Relaxed point defects in CaY2O4 (Fd-3m)

Each is one defect in a periodic cell, named by the atoms that it adds and removes. Nearby atoms may have rearranged, and its site needn't be the most stable one. Unless it was free, the lattice is the bulk crystal's, which may come from another functional.

One interstitial Y atom (Ca8O32Y17, charge -2, atomic moments summing to 0.7 μB), loosely relaxed in r2SCAN:
57
Lattice="0 0 9.5997 0 -9.5997 0 9.5997 0 0" pbc="T T T"
O 4.841 -7.277 0.042
Y 4.795 -4.793 -0.001
O 7.274 -4.839 0.013
Y 9.596 -4.792 -0.001
Y 2.43 -2.427 0.001
O 7.085 -9.466 0.179
O 0.129 -2.502 0.175
Ca 1.197 -8.388 1.142
Ca 6.29 -3.286 1.488
O 4.968 -9.458 2.285
O 7.081 -7.264 2.282
Y 2.468 -4.79 2.327
O 0.151 -4.625 2.291
O 2.326 -2.497 2.288
Y 4.794 -7.157 2.362
Y 7.242 -9.491 2.452
O 2.507 -7.08 2.462
O 4.81 -4.836 2.48
Y 0.103 -2.362 2.45
O 9.527 -0.07 2.532
O 7.5 -2.099 2.704
Ca 8.385 -5.921 3.59
Ca 3.653 -1.199 3.596
O 2.501 -4.957 4.636
Y 2.344 -7.223 4.689
O 4.623 -7.08 4.656
O 9.532 -2.261 4.732
O 7.324 -0.066 4.735
Y 9.594 -9.592 4.799
Y 4.795 -4.793 4.799
O 2.263 -9.52 4.863
O 0.058 -7.322 4.866
O 4.966 -2.505 4.942
Y 7.246 -2.362 4.909
O 7.089 -4.628 4.961
Ca 5.937 -8.384 6.003
Ca 1.203 -3.665 6.008
O 2.09 -7.489 6.894
O 0.063 -9.516 7.066
Y 9.487 -7.223 7.147
O 4.779 -4.751 7.118
O 7.08 -2.503 7.136
Y 2.347 -0.097 7.146
Y 4.794 -2.429 7.235
O 7.265 -7.085 7.31
O 9.437 -4.959 7.308
Y 7.12 -4.793 7.271
O 2.507 -2.323 7.316
O 4.62 -0.127 7.311
Ca 3.301 -6.302 8.11
Ca 8.392 -1.198 8.456
O 9.46 -7.083 9.423
O 2.504 -0.12 9.419
Y 4.795 -9.594 9.598
Y 7.16 -7.16 9.597
O 2.316 -4.749 9.585
O 4.749 -2.31 9.557

One interstitial Y atom (Ca8O32Y17, atomic moments summing to 2.1 μB), loosely relaxed in r2SCAN:
57
Lattice="0 0 9.5997 0 -9.5997 0 9.5997 0 0" pbc="T T T"
O 9.551 -7.047 0.045
Y 4.911 -0.061 0.016
O 7.156 -9.429 0.105
O 4.976 -7.348 0.102
O 2.356 -4.693 0.118
O 0.225 -2.457 0.119
Ca 1.48 -8.574 0.996
Ca 6.135 -3.604 1.267
O 0.238 -4.609 2.24
O 2.352 -2.455 2.247
O 4.984 -9.429 2.271
O 7.143 -7.229 2.292
Y 7.27 -9.549 2.394
Y 4.825 -7.16 2.361
Y 2.498 -4.72 2.396
Y 0.082 -2.364 2.391
O 9.572 -9.475 2.496
O 2.433 -7.043 2.523
O 4.742 -4.895 2.542
O 7.424 -2.187 2.539
Y 9.511 -6.884 2.562
Ca 3.677 -1.166 3.59
Ca 7.494 -6.733 4.591
O 7.389 -9.548 4.697
O 4.911 -7.023 4.672
O 2.616 -4.889 4.674
O 9.545 -2.186 4.652
Y 0.088 -9.547 4.803
Y 2.514 -7.154 4.84
Y 4.849 -4.704 4.813
Y 7.285 -2.348 4.804
O 2.374 -9.426 4.904
O 0.191 -7.226 4.929
O 5.007 -2.447 4.937
O 7.088 -4.575 5.009
Ca 1.215 -3.606 5.938
Ca 5.935 -8.526 6.144
O 0.218 -9.433 7.092
O 2.376 -7.35 7.103
O 4.998 -4.67 7.094
O 7.147 -2.447 7.084
O 7.41 -7.024 7.168
Y 7.274 -4.705 7.245
Y 4.866 -2.431 7.219
Y 2.469 -0.062 7.151
Y 0.118 -7.164 7.251
O 9.543 -4.898 7.331
O 2.593 -2.331 7.281
O 4.714 -0.199 7.371
Ca 3.678 -5.982 8.398
Ca 8.487 -1.156 8.403
O 2.689 -0.234 9.374
O 7.409 -4.893 9.479
O 4.784 -2.33 9.494
Y 7.238 -7.158 9.566
Y 0.082 -4.724 9.577
Y 2.504 -2.453 9.564

One interstitial Y atom (Ca8O32Y17, charge +2, atomic moments summing to 0.7 μB), loosely relaxed in r2SCAN:
57
Lattice="0 0 9.5997 0 -9.5997 0 9.5997 0 0" pbc="T T T"
O 6.997 -9.399 0.135
O 4.888 -7.041 0.132
O 2.449 -4.616 0.136
O 0.079 -2.521 0.136
Y 4.94 -4.384 0.179
Ca 1.163 -8.36 1.205
O 4.887 -9.397 2.242
Ca 6.996 -4.329 2.237
O 7.036 -7.163 2.279
O 9.539 -4.625 2.272
O 2.243 -2.507 2.253
Y 7.161 -9.566 2.409
Y 4.746 -7.193 2.431
Y 2.314 -4.757 2.443
Y 0.018 -2.296 2.431
O 2.473 -7.008 2.512
O 4.69 -4.867 2.465
O 9.431 -0.054 2.536
O 7.374 -2.188 2.619
Ca 3.609 -1.205 3.544
Ca 8.506 -6.157 3.743
O 4.64 -7.008 4.696
O 2.479 -4.934 4.691
O 9.451 -2.253 4.695
O 7.291 -0.055 4.677
Y 2.372 -7.241 4.765
Y 4.729 -4.766 4.837
O 7.031 -4.629 4.773
Y 9.584 -0.017 4.828
O 2.261 -9.505 4.89
O 4.89 -2.523 4.92
Y 7.187 -2.297 4.862
O 0.139 -7.389 4.983
Ca 5.962 -8.357 6.006
Ca 1.157 -3.585 5.997
O 2.152 -7.409 6.988
O 0.054 -9.505 7.106
O 7.011 -2.509 7.085
Y 4.731 -2.29 7.123
Y 9.529 -7.24 7.213
Y 7.2 -4.759 7.154
Y 2.322 -0.028 7.158
O 7.276 -7.009 7.315
O 9.449 -4.932 7.319
O 4.894 -4.617 7.289
O 2.47 -2.261 7.309
O 4.618 -0.058 7.339
Ca 3.371 -6.165 8.211
Ca 8.304 -1.205 8.45
O 4.567 -2.264 9.406
O 9.455 -7.008 9.481
O 7.224 -4.869 9.529
O 2.497 -0.057 9.458
Y 4.752 -9.573 9.595
Y 7.19 -7.196 9.587
Y 9.597 -4.764 9.569
Y 2.282 -2.288 9.571

One Y vacancy (Ca8O32Y15, charge -3), loosely relaxed in r2SCAN:
55
Lattice="0 0 9.5997 0 -9.5997 0 9.5997 0 0" pbc="T T T"
O 7.096 -9.492 0.105
O 4.959 -7.367 0.129
O 2.234 -4.637 0.133
O 0.106 -2.504 0.107
Ca 5.989 -3.614 1.076
Ca 1.231 -8.368 1.227
O 4.96 -9.469 2.231
O 4.63 -4.967 2.155
O 0.127 -4.636 2.229
O 7.141 -7.324 2.271
O 2.276 -2.459 2.27
Y 7.198 -9.597 2.399
Y -0.001 -2.402 2.401
Y 4.865 -7.115 2.48
O 2.551 -7.048 2.545
Y 2.483 -4.736 2.485
O 7.321 -2.273 2.459
O 9.493 -0.107 2.502
Ca 8.523 -5.987 3.61
Ca 3.612 -1.084 3.612
O 4.632 -7.439 4.626
O 2.144 -4.973 4.627
O 9.473 -2.231 4.634
O 7.365 -0.131 4.635
Y 7.116 -2.484 4.736
Y -0.001 0 4.797
Y 2.485 -7.113 4.86
O 2.234 -9.468 4.96
O 0.129 -7.37 4.96
O 7.457 -4.626 4.966
O 4.969 -2.159 4.968
Ca 5.987 -8.514 5.984
Ca 1.079 -3.614 5.986
O 7.05 -2.549 7.049
O 0.108 -9.492 7.091
O 2.278 -7.327 7.136
Y 7.113 -4.861 7.108
Y 4.738 -2.488 7.114
Y 0.002 -7.199 7.194
Y 2.403 -0.001 7.196
O 7.325 -7.138 7.323
O 2.461 -2.275 7.321
O 9.47 -4.964 7.366
O 4.967 -4.634 7.436
O 4.64 -0.132 7.363
Ca 8.37 -1.23 8.366
Ca 3.612 -5.985 8.516
O 9.492 -7.093 9.487
O 7.367 -4.964 9.461
O 4.639 -2.231 9.465
O 2.506 -0.109 9.49
Y 4.801 -9.598 9.597
Y 7.195 -7.198 9.597
Y 0.001 -4.798 9.597
Y 2.402 -2.403 9.595

One Y vacancy (Ca8O32Y15, charge -1), loosely relaxed in r2SCAN:
55
Lattice="0 0 9.5997 0 -9.5997 0 9.5997 0 0" pbc="T T T"
Y 4.825 -0.071 0.006
O 7.131 -9.544 0.109
O 2.226 -4.682 0.127
O 0.096 -2.539 0.106
O 4.97 -7.436 0.161
Ca 1.308 -8.485 1.139
Ca 5.978 -3.643 1.174
O 4.631 -5.031 2.183
O 0.113 -4.651 2.195
O 4.983 -9.516 2.251
O 7.144 -7.38 2.256
O 2.232 -2.488 2.259
Y 9.578 -2.442 2.393
Y 7.22 -0.03 2.372
Y 4.839 -7.165 2.483
Y 2.511 -4.75 2.497
O 7.31 -2.302 2.543
O 9.513 -0.078 2.531
O 2.43 -7.082 2.572
Ca 9.071 -6.553 3.097
Ca 3.56 -1.113 3.536
O 4.669 -7.392 4.635
O 2.11 -5.014 4.617
O 4.888 -2.88 4.646
O 7.425 -0.112 4.646
O 9.364 -2.336 4.669
Y 7.104 -2.238 4.778
Y 0.085 -0.057 4.824
Y 2.533 -7.125 4.905
O 2.273 -9.5 4.957
O 0.149 -7.436 4.995
O 5.009 -1.472 5.221
Ca 5.97 -8.525 5.99
Ca 1.118 -3.649 6.003
O 7.065 -2.681 6.964
O 0.129 -9.53 7.109
O 2.255 -7.364 7.166
Y 9.59 -7.246 7.203
Y 4.713 -2.575 7.159
Y 2.46 -0.031 7.194
O 7.306 -7.129 7.321
O 9.366 -4.983 7.297
O 2.489 -2.318 7.31
Y 7.052 -4.896 7.352
O 4.931 -4.721 7.437
O 4.677 -0.147 7.418
Ca 8.38 -1.284 8.344
Ca 3.601 -6.068 8.56
O 4.667 -2.322 9.436
O 7.338 -4.987 9.477
O 2.557 -0.201 9.471
Y 7.188 -7.281 9.595
O 9.482 -7.106 9.565
Y 0.035 -4.822 9.566
Y 2.404 -2.458 9.593

One Y vacancy (Ca8O32Y15, charge +3), loosely relaxed in r2SCAN:
55
Lattice="0 0 9.5997 0 -9.5997 0 9.5997 0 0" pbc="T T T"
O 7.088 -9.541 0.044
O 0.073 -2.531 0.077
O 4.966 -7.322 0.184
O 2.308 -4.656 0.186
Ca 6.166 -3.428 0.857
Ca 1.275 -8.378 1.145
O 4.937 -9.527 2.175
O 7.072 -7.392 2.219
O 0.136 -4.669 2.238
Y 2.255 -4.777 2.329
O 2.229 -2.544 2.263
Y 9.569 -2.379 2.324
Y 7.21 -0.058 2.281
Y 4.847 -7.4 2.463
O 7.278 -2.355 2.509
O 9.48 -0.093 2.464
O 2.604 -6.952 2.555
Ca 8.705 -6.355 3.259
Ca 3.489 -1.093 3.443
O 4.04 -4.577 4.018
O 4.729 -7.414 4.604
O 9.405 -2.305 4.613
O 7.334 -0.164 4.589
Y 0.049 -9.566 4.734
O 2.78 -4.791 4.736
O 5.019 -3.91 4.818
O 4.823 -2.455 4.817
Y 7.227 -2.253 4.755
O 2.269 -9.485 4.883
O 0.252 -7.298 4.885
Y 2.607 -7.252 4.87
Ca 6.033 -8.487 6.014
Ca 1.128 -3.534 6.007
O 7.014 -2.659 6.911
O 0.11 -9.492 6.979
O 2.295 -7.366 7.069
Y 0.029 -7.218 7.149
O 9.428 -4.928 7.237
Y 4.704 -2.554 7.236
Y 2.394 -0.045 7.158
O 7.349 -7.099 7.281
Y 7.08 -4.891 7.32
O 2.468 -2.321 7.319
O 4.663 -0.24 7.252
O 5.008 -4.64 7.66
Ca 8.394 -1.23 8.262
Ca 3.571 -6.078 8.474
O 2.526 -0.111 9.428
Y 4.798 -9.578 9.48
O 9.515 -7.057 9.471
O 7.418 -4.977 9.468
Y 0.041 -4.794 9.478
O 4.618 -2.215 9.46
Y 7.231 -7.265 9.555
Y 2.369 -2.351 9.584

One Y vacancy (Ca8O32Y15, charge -2, atomic moments summing to 0.8 μB), loosely relaxed in r2SCAN:
55
Lattice="0 0 9.5997 0 -9.5997 0 9.5997 0 0" pbc="T T T"
Y 4.801 -9.596 0
Y 7.209 -7.198 0.004
Y 0.002 -4.798 0
O 7.087 -9.487 0.11
O 4.953 -7.358 0.144
O 2.242 -4.64 0.144
O 0.107 -2.507 0.108
Ca 6.019 -3.592 1.077
Ca 1.235 -8.367 1.232
O 4.952 -9.455 2.241
O 4.642 -4.955 2.16
O 0.132 -4.636 2.234
O 7.129 -7.32 2.276
O 2.278 -2.465 2.272
Y 7.209 -9.593 2.399
Y 0.001 -2.394 2.395
Y 4.86 -7.123 2.473
Y 2.456 -4.736 2.489
O 7.323 -2.268 2.468
O 9.493 -0.105 2.508
O 2.56 -7.041 2.556
Ca 8.524 -5.997 3.601
Ca 3.584 -1.08 3.593
O 4.645 -7.429 4.639
O 2.158 -4.963 4.639
O 9.47 -2.232 4.636
O 7.359 -0.138 4.642
Y 7.144 -2.483 4.741
Y 0.001 -9.598 4.799
Y 2.458 -7.113 4.861
O 2.243 -9.458 4.958
O 0.132 -7.365 4.963
O 7.446 -4.634 4.959
O 4.957 -2.167 4.96
Ca 6.017 -8.514 6.005
Ca 1.082 -3.601 5.997
O 7.045 -2.553 7.045
O 0.111 -9.492 7.091
O 2.279 -7.327 7.133
Y 7.147 -4.857 7.111
Y 4.746 -2.472 7.126
Y 0.002 -7.203 7.205
Y 2.395 -0.002 7.2
O 7.325 -7.13 7.328
O 2.476 -2.275 7.324
O 9.47 -4.96 7.365
O 4.961 -4.64 7.444
O 4.652 -0.141 7.359
Ca 8.37 -1.228 8.369
Ca 3.583 -6.006 8.523
O 9.495 -7.09 9.492
O 7.362 -4.957 9.455
O 4.649 -2.236 9.456
O 2.516 -0.11 9.49
Y 2.392 -2.4 9.597

One Y vacancy (Ca8O32Y15, atomic moments summing to 0.9 μB), loosely relaxed in r2SCAN:
55
Lattice="0 0 9.5997 0 -9.5997 0 9.5997 0 0" pbc="T T T"
Y 4.714 -9.559 0.006
Y 7.143 -7.21 0.022
Y 9.536 -4.851 0.008
Y 2.368 -2.378 -0.001
O 6.973 -9.481 0.13
O 0.073 -2.565 0.051
O 4.875 -7.288 0.233
O 2.254 -4.679 0.177
Ca 6.086 -3.478 0.944
Ca 1.196 -8.344 1.262
O 4.876 -9.441 2.27
O 7.07 -7.35 2.304
Y 2.379 -4.765 2.312
O 4.73 -4.834 2.289
O 0.188 -4.679 2.308
O 2.235 -2.536 2.275
Y 9.559 -2.39 2.388
O 7.294 -2.301 2.44
Y 7.148 -0.028 2.391
O 9.438 -0.117 2.48
Y 4.854 -7.232 2.556
O 2.537 -6.953 2.65
Ca 8.439 -6.029 3.601
Ca 3.549 -1.165 3.586
O 4.392 -4.643 3.655
O 9.422 -2.206 4.597
O 7.306 -0.167 4.624
O 4.627 -7.439 4.694
Y 7.065 -2.535 4.719
Y 9.514 -9.58 4.765
O 2.205 -9.486 4.935
Y 2.486 -7.36 4.874
O 0.192 -7.309 4.937
O 7.481 -4.637 4.992
O 4.893 -2.245 4.963
Ca 5.99 -8.559 6.035
Ca 0.554 -3.17 6.441
O 0.068 -9.566 7.044
O 2.238 -7.353 7.094
Y 7.046 -4.911 7.093
O 7.096 -2.574 7.056
Y 4.721 -2.491 7.146
Y 9.559 -7.228 7.209
Y 2.348 -0.036 7.23
O 7.292 -7.172 7.345
O 2.427 -2.296 7.343
O 9.444 -5.017 7.406
O 4.91 -4.634 7.404
O 4.58 -0.14 7.374
Ca 3.561 -6.028 8.437
Ca 8.286 -1.153 8.433
O 9.444 -7.122 9.502
O 7.333 -4.983 9.477
O 4.592 -2.204 9.477
O 2.435 -0.106 9.502

One Y vacancy (Ca8O32Y15, charge +2, atomic moments summing to 0.8 μB), loosely relaxed in r2SCAN:
55
Lattice="0 0 9.5997 0 -9.5997 0 9.5997 0 0" pbc="T T T"
Y 7.159 -7.209 0.031
O 0.081 -2.54 0.033
O 6.984 -9.476 0.11
O 4.879 -7.261 0.234
O 2.277 -4.658 0.174
Ca 6.022 -3.514 1.065
Ca 1.198 -8.336 1.237
O 4.868 -9.434 2.24
O 7.064 -7.345 2.303
O 0.189 -4.658 2.289
Y 2.355 -4.745 2.272
O 2.222 -2.512 2.26
Y 9.552 -2.364 2.336
Y 7.142 -0.023 2.362
O 7.294 -2.299 2.458
O 9.429 -0.105 2.49
Y 4.849 -7.229 2.555
O 2.554 -6.908 2.65
O 4.712 -4.513 2.854
Ca 8.503 -6.105 3.515
Ca 3.502 -1.123 3.48
O 4.874 -4.242 4.264
O 4.794 -2.827 4.558
O 9.382 -2.277 4.601
O 7.246 -0.239 4.629
O 4.607 -7.413 4.679
Y 7.173 -2.498 4.714
Y 9.503 -9.589 4.771
O 2.193 -9.547 4.908
Y 2.476 -7.408 4.867
O 0.164 -7.347 4.924
O 7.395 -4.736 4.944
Ca 5.989 -8.494 6.022
Ca 0.702 -3.237 6.375
O 0.057 -9.568 7.034
O 6.989 -2.591 6.964
O 2.214 -7.367 7.08
Y 9.538 -7.236 7.201
Y 7.007 -4.923 7.185
Y 4.713 -2.513 7.245
Y 2.335 -0.034 7.214
O 9.379 -4.982 7.346
O 2.464 -2.299 7.328
O 4.594 -0.204 7.288
O 7.277 -7.149 7.365
O 4.879 -4.657 7.368
Ca 3.539 -6.052 8.42
Ca 8.252 -1.183 8.383
O 9.455 -7.077 9.495
O 7.307 -4.947 9.497
O 4.615 -2.224 9.451
O 2.463 -0.093 9.482
Y 4.736 -9.533 9.564
Y 9.523 -4.818 9.577
Y 2.353 -2.342 9.592

One Y vacancy (Ca8O32Y15, charge +1), relaxed in r2SCAN:
55
Lattice="0 0 9.5997 0 -9.5997 0 9.5997 0 0" pbc="T T T"
Y 7.243 -7.239 0.017
Y 4.858 -0.062 0.038
O 7.135 -9.5 0.118
O 2.27 -4.661 0.083
O 0.138 -2.515 0.073
O 4.982 -7.374 0.173
Ca 1.351 -8.418 1.206
Ca 6.047 -3.563 1.158
O 4.692 -4.928 2.21
O 0.142 -4.607 2.168
O 2.293 -2.443 2.223
O 5.008 -9.381 2.314
O 7.149 -7.283 2.295
Y 7.259 -9.554 2.386
Y 4.878 -7.051 2.386
Y 0.029 -2.38 2.37
Y 2.543 -4.683 2.48
O 7.351 -2.223 2.508
O 9.54 -0.038 2.543
O 2.609 -7.034 2.634
Ca 8.938 -6.33 3.251
Ca 3.597 -1.086 3.557
O 2.076 -4.927 4.587
O 9.423 -2.269 4.641
Y 7.119 -2.206 4.729
O 7.423 -0.072 4.686
Y 0.127 -0.023 4.81
Y 2.418 -7.007 4.916
O 4.993 -2.093 4.925
O 2.368 -9.353 4.966
O 0.19 -7.374 5.008
O 4.862 -6.722 5.12
O 5.34 -5.392 5.487
Ca 1.123 -3.567 6.004
Ca 6.092 -8.501 6.098
O 4.847 -4.969 6.821
O 7.041 -2.702 6.938
Y 4.74 -2.397 7.029
O 0.166 -9.518 7.098
Y 2.457 -9.581 7.216
O 2.289 -7.309 7.174
Y 0.025 -7.26 7.254
O 9.381 -4.976 7.265
Y 7.201 -4.891 7.265
O 2.528 -2.261 7.283
O 7.355 -7.129 7.36
O 4.73 -0.167 7.369
Ca 8.392 -1.269 8.347
Ca 3.583 -6.08 8.539
O 7.295 -4.949 9.384
O 4.715 -2.335 9.361
O 2.61 -0.133 9.483
O 9.515 -7.066 9.559
Y 0.061 -4.779 9.567
Y 2.44 -2.412 9.562

One Ca vacancy (Ca7O32Y16, charge -2), relaxed in r2SCAN:
55
Lattice="0 0 9.5997 0 -9.5997 0 9.5997 0 0" pbc="T T T"
Y 4.777 -9.596 0
Y 7.229 -7.207 0
Y 0.009 -4.833 0.001
Y 2.395 -2.372 0.002
O 7.077 -9.481 0.116
O 4.928 -7.322 0.116
O 2.285 -4.67 0.116
O 0.121 -2.534 0.117
Ca 6.002 -3.601 1.195
O 4.927 -9.48 2.274
O 7.076 -7.323 2.274
O 0.122 -4.674 2.275
O 2.283 -2.529 2.276
Y 7.228 -9.598 2.39
Y 4.777 -7.206 2.391
Y 2.397 -4.829 2.389
Y 0.008 -2.376 2.391
O 4.7 -4.904 2.526
O 7.305 -2.3 2.528
O 2.635 -6.97 2.625
O 9.369 -0.234 2.629
Ca 8.432 -6.032 3.567
Ca 3.575 -1.174 3.567
O 4.701 -7.07 4.692
O 2.535 -4.905 4.693
O 9.473 -2.298 4.692
O 7.304 -0.136 4.693
Y 0.009 -9.596 4.769
Y 2.397 -7.207 4.765
Y 4.802 -4.803 4.793
Y 7.205 -2.4 4.794
O 2.284 -9.482 4.924
O 0.122 -7.322 4.928
O 7.084 -4.681 4.916
O 4.922 -2.524 4.918
Ca 6.003 -8.403 5.995
Ca 1.204 -3.602 5.995
O 0.123 -9.481 7.069
O 2.283 -7.323 7.063
O 4.923 -4.682 7.074
O 7.084 -2.524 7.074
Y 2.397 -9.596 7.224
Y 0.007 -7.208 7.226
Y 7.206 -4.805 7.198
Y 4.801 -2.401 7.198
O 7.304 -7.07 7.298
O 9.474 -4.905 7.299
O 2.534 -2.3 7.299
O 4.7 -0.135 7.297
Ca 3.572 -6.031 8.423
Ca 8.432 -1.174 8.424
O 9.37 -6.972 9.368
O 2.636 -0.232 9.365
O 7.304 -4.903 9.463
O 4.701 -2.299 9.462

One Ca vacancy (Ca7O32Y16), relaxed in r2SCAN:
55
Lattice="0 0 9.5997 0 -9.5997 0 9.5997 0 0" pbc="T T T"
O 7.054 -9.495 0.099
O 4.908 -7.351 0.099
O 2.256 -4.69 0.097
O 0.109 -2.549 0.099
Ca 5.975 -3.614 1.186
O 4.908 -9.501 2.248
O 2.261 -2.546 2.25
O 7.042 -7.347 2.253
O 0.101 -4.683 2.251
Y 4.764 -7.225 2.375
Y 2.371 -4.82 2.377
Y 9.585 -2.404 2.376
Y 7.184 -0.015 2.379
O 4.661 -4.938 2.501
O 7.296 -2.303 2.505
O 2.591 -6.986 2.616
O 9.352 -0.229 2.615
Ca 8.42 -6.061 3.54
Ca 3.56 -1.198 3.553
O 4.665 -7.093 4.663
O 2.503 -4.928 4.667
O 9.452 -2.303 4.663
O 7.289 -0.149 4.667
Y 2.375 -7.215 4.783
Y 4.778 -4.821 4.771
Y 7.179 -2.421 4.774
Y 9.577 -0.015 4.783
O 2.257 -9.496 4.915
O 0.102 -7.346 4.924
O 7.063 -4.704 4.892
O 4.902 -2.548 4.896
Ca 5.976 -8.411 5.986
Ca 1.171 -3.614 5.987
O 4.902 -4.702 7.045
O 7.06 -2.549 7.047
O 0.106 -9.5 7.056
O 2.259 -7.351 7.053
Y 9.583 -7.224 7.204
Y 7.178 -4.823 7.175
Y 4.779 -2.423 7.175
Y 2.382 -0.022 7.194
O 7.295 -7.092 7.297
O 9.449 -4.935 7.295
O 2.508 -2.31 7.291
O 4.672 -0.153 7.288
Ca 3.562 -6.048 8.398
Ca 8.405 -1.205 8.397
O 9.35 -6.984 9.376
O 7.287 -4.926 9.446
O 4.674 -2.31 9.444
O 2.611 -0.243 9.362
Y 7.182 -7.213 9.586
Y 9.576 -4.818 9.583
Y 2.385 -2.413 9.578
Y 4.778 -0.023 9.575

One Ca vacancy (Ca7O32Y16, charge +2), loosely relaxed in r2SCAN:
55
Lattice="0 0 9.5997 0 -9.5997 0 9.5997 0 0" pbc="T T T"
Y 4.69 -9.55 0.038
O 6.963 -9.472 0.103
Y 0.067 -4.802 0.059
O 0.104 -2.627 0.107
O 4.923 -7.261 0.208
O 2.318 -4.678 0.226
O 0.582 -8.574 0.568
Ca 6.01 -3.612 1.167
O 4.878 -9.362 2.306
O 7.125 -7.314 2.257
O 0.235 -4.696 2.309
O 2.281 -2.449 2.284
Y 9.567 -2.383 2.377
Y 7.159 -0.051 2.365
Y 5.033 -7.145 2.467
Y 2.468 -4.538 2.461
O 7.309 -2.305 2.532
O 9.38 -0.143 2.452
O 4.673 -4.936 2.56
Ca 8.448 -5.973 3.597
Ca 3.626 -1.139 3.623
O 9.517 -2.241 4.631
O 7.345 -0.096 4.633
Y 0.037 -9.56 4.689
O 4.676 -7.049 4.668
O 2.557 -4.949 4.664
Y 7.24 -2.366 4.84
O 2.306 -9.37 4.88
O 0.212 -7.27 4.912
Y 4.864 -4.747 4.865
Y 2.471 -7.155 5.027
O 7.127 -4.667 4.982
O 4.956 -2.5 4.965
Ca 6.007 -8.43 6.006
Ca 1.172 -3.616 6.009
O 0.101 -9.479 6.966
O 2.26 -7.314 7.124
Y 9.559 -7.251 7.095
O 4.976 -4.66 7.13
O 7.12 -2.511 7.127
Y 4.835 -2.36 7.246
Y 2.363 -0.048 7.158
O 7.347 -7.09 7.35
Y 7.252 -4.773 7.253
O 2.527 -2.299 7.319
O 9.54 -5.029 7.421
O 4.632 -0.089 7.351
Ca 3.598 -5.972 8.447
Ca 8.451 -1.123 8.455
O 2.441 -0.113 9.389
O 7.43 -5.025 9.539
O 4.627 -2.226 9.523
O 0.011 -7.479 9.59
Y 7.104 -7.248 9.561
Y 2.372 -2.368 9.574

One Ca vacancy (Ca7O32Y16, charge +4), loosely relaxed in r2SCAN:
55
Lattice="0 0 9.5997 0 -9.5997 0 9.5997 0 0" pbc="T T T"
O 2.297 -0.063 0.018
Y 4.762 -9.56 0.051
O 6.982 -9.381 0.081
O 2.195 -4.67 0.149
O 0.087 -2.505 0.103
O 4.831 -7.265 0.202
O 1.117 -8.838 0.401
Ca 5.974 -3.559 1.186
O 1.005 -8.694 1.793
O 7.134 -7.272 2.182
O 0.137 -4.657 2.222
Y 7.169 -9.571 2.34
O 4.948 -9.371 2.307
O 2.26 -2.501 2.261
Y 2.4 -4.612 2.405
Y 9.572 -2.442 2.397
O 0.028 -0.061 2.36
Y 5.022 -7.13 2.475
O 4.607 -4.939 2.502
O 7.35 -2.193 2.47
Ca 8.411 -5.941 3.572
Ca 3.583 -1.13 3.584
O 2.481 -4.967 4.606
O 9.485 -2.216 4.616
O 7.381 -0.054 4.579
O 4.641 -7.046 4.656
Y 0.016 -9.593 4.81
Y 4.783 -4.719 4.813
Y 7.178 -2.339 4.777
O 2.281 -9.393 4.939
O 0.169 -7.287 4.86
O 7.052 -4.621 4.899
O 4.904 -2.466 4.925
Y 2.446 -7.156 5.006
Ca 5.978 -8.43 5.99
Ca 1.178 -3.584 5.985
O 0.08 -9.4 7.024
Y 9.511 -7.162 6.977
O 2.185 -7.288 7.122
O 4.898 -4.614 7.079
O 7.055 -2.468 7.058
Y 2.343 -9.597 7.154
Y 7.167 -4.726 7.165
Y 4.783 -2.333 7.204
O 7.314 -7.051 7.323
O 2.476 -2.219 7.344
O 9.47 -4.967 7.363
O 4.57 -0.047 7.407
Ca 3.548 -5.941 8.409
Ca 8.373 -1.118 8.398
Y 6.939 -7.142 9.508
O 7.332 -4.952 9.472
O 4.584 -2.185 9.512
Y 9.537 -4.617 9.569
Y 2.371 -2.452 9.564

One Ca vacancy (Ca7O32Y16, charge -1, atomic moments summing to 0.9 μB), loosely relaxed in r2SCAN:
55
Lattice="0 0 9.5997 0 -9.5997 0 9.5997 0 0" pbc="T T T"
Y 7.206 -7.2 0
Y 0.003 -4.809 0
O 7.077 -9.478 0.12
O 4.924 -7.327 0.117
O 2.281 -4.669 0.118
O 0.127 -2.528 0.12
Ca 6.001 -3.602 1.197
O 4.924 -9.479 2.27
O 7.073 -7.328 2.271
O 0.125 -4.671 2.271
O 2.279 -2.524 2.271
Y 7.203 -9.598 2.396
Y 4.79 -7.206 2.39
Y 2.398 -4.804 2.393
Y 0.006 -2.391 2.392
O 4.691 -4.913 2.524
O 7.313 -2.291 2.524
O 2.622 -6.969 2.627
O 9.372 -0.218 2.628
Ca 8.437 -6.037 3.563
Ca 3.578 -1.177 3.57
O 4.692 -7.071 4.682
O 2.534 -4.913 4.685
O 9.476 -2.289 4.683
O 7.313 -0.135 4.687
Y 0.006 -9.597 4.796
Y 2.397 -7.205 4.791
Y 4.81 -4.8 4.795
Y 7.202 -2.409 4.795
O 2.281 -9.479 4.925
O 0.124 -7.327 4.934
O 7.09 -4.687 4.909
O 4.924 -2.525 4.911
Ca 6.001 -8.399 5.996
Ca 1.202 -3.602 5.996
O 0.127 -9.48 7.075
O 2.281 -7.328 7.07
O 4.924 -4.688 7.071
O 7.089 -2.525 7.07
Y 0.006 -7.205 7.216
Y 7.201 -4.802 7.188
Y 4.807 -2.408 7.191
Y 2.405 -0.004 7.212
O 7.312 -7.073 7.307
O 9.474 -4.913 7.307
O 2.535 -2.299 7.301
O 4.701 -0.136 7.3
Ca 3.577 -6.027 8.418
Ca 8.427 -1.181 8.419
O 9.368 -6.969 9.38
O 2.633 -0.227 9.37
O 7.31 -4.909 9.461
O 4.701 -2.297 9.461
Y 2.405 -2.383 9.596
Y 4.786 -0.003 9.595
